Relaxed surfaces of Cd6Te4Sb2Zn (C2)

Miller indices refer to the conventional cell with roughly a = 6.6 Å, b = 6.5 Å, c = 39.2 Å, beta = 90.5°. A slab's termination, or an adsorbate's site, needn't be the most stable one. Unless it was free, the lattice is the bulk crystal's, which may come from another functional.

A (106) slab (48 Cd, 16 Sb, 32 Te and 8 Zn atoms), relaxed in r2SCAN+rVV10 with the first 52 atoms held:
104
Lattice="6.5297 0 0 0 55.83 0 0 0 22.4838" pbc="T T F"
Cd 1.06 13.737 9.495
Sb 0.159 16.406 9.907
Cd 1.927 9.159 10.043
Zn 4.656 14.692 9.97
Cd 4.835 18.642 10.015
Sb 0.059 44.308 9.954
Te 0.273 2.168 10.094
Cd 1.907 4.467 10.1
Te 0.314 6.803 10.072
Te 0.117 20.834 10.117
Cd 5.049 23.157 10.103
Te 0.121 25.481 10.085
Cd 5.009 27.782 10.09
Te 0.121 30.083 10.094
Cd 5.049 32.406 10.076
Te 0.117 34.73 10.063
Cd 1.927 46.405 10.137
Te 0.314 48.761 10.107
Cd 1.907 51.096 10.079
Te 0.273 53.396 10.085
Cd 1.912 55.697 10.09
Sb 0.059 11.256 10.225
Cd 4.835 36.922 10.164
Zn 4.656 40.871 10.209
Sb 0.159 39.157 10.273
Cd 1.06 41.827 10.685
Cd 4.325 11.399 11.799
Sb 3.424 14.069 12.211
Cd 5.191 6.821 12.347
Zn 1.391 12.355 12.274
Cd 1.57 16.304 12.32
Sb 3.323 41.971 12.259
Cd 5.172 2.13 12.405
Te 3.579 4.465 12.377
Te 3.382 18.496 12.421
Cd 1.784 20.82 12.408
Te 3.386 23.143 12.39
Cd 1.745 25.444 12.394
Te 3.386 27.746 12.399
Cd 1.784 30.069 12.381
Te 3.382 32.393 12.367
Cd 5.191 44.068 12.441
Te 3.579 46.424 12.411
Cd 5.172 48.759 12.384
Te 3.538 51.058 12.39
Cd 5.177 53.359 12.394
Te 3.538 55.661 12.398
Sb 3.323 8.918 12.53
Cd 1.57 34.585 12.469
Zn 1.391 38.534 12.514
Sb 3.424 36.82 12.577
Cd 4.325 39.489 12.989
Sb 3.66 18.929 7.307
Sb 2.904 46.399 7.366
Te 3.302 4.471 7.626
Te 3.325 9.114 7.606
Te 3.68 23.297 7.623
Te 3.642 27.846 7.619
Te 3.63 32.423 7.629
Te 3.315 55.649 7.635
Sb 3.249 13.821 7.696
Cd 4.348 16.294 7.728
Te 3.584 37.077 7.666
Te 3.368 50.936 7.68
Cd 4.922 44.659 7.85
Sb 3.742 41.74 7.917
Cd 4.625 11.46 8.27
Zn 1.739 17.622 8.329
Cd 4.61 2.143 8.384
Cd 4.622 6.76 8.41
Cd 2.326 25.571 8.41
Cd 2.316 30.142 8.391
Cd 2.331 34.754 8.362
Cd 2.219 39.457 8.377
Cd 4.597 53.304 8.382
Cd 2.308 21.099 8.475
Cd 4.504 48.47 8.475
Zn 2.326 43.873 8.618
Zn 5.591 9.354 13.866
Cd 1.24 4.756 14.009
Cd 5.572 32.128 14.008
Cd 5.483 13.77 14.106
Cd 5.596 18.472 14.121
Cd 5.58 23.084 14.093
Cd 5.591 27.655 14.074
Cd 1.357 46.467 14.074
Cd 1.345 51.083 14.1
Cd 1.332 55.753 14.101
Zn 5.004 35.604 14.154
Cd 1.36 41.766 14.214
Cd 1.657 8.568 14.634
Sb 0.477 11.486 14.567
Te 0.103 2.291 14.803
Te 0.319 16.149 14.818
Cd 1.083 36.933 14.755
Sb 6.514 39.406 14.788
Te 0.05 53.407 14.849
Te 0.365 20.803 14.855
Te 0.377 25.38 14.864
Te 0.415 29.929 14.861
Te 0.06 44.113 14.878
Te 0.037 48.755 14.858
Sb 6.169 6.828 15.118
Sb 0.395 34.297 15.177
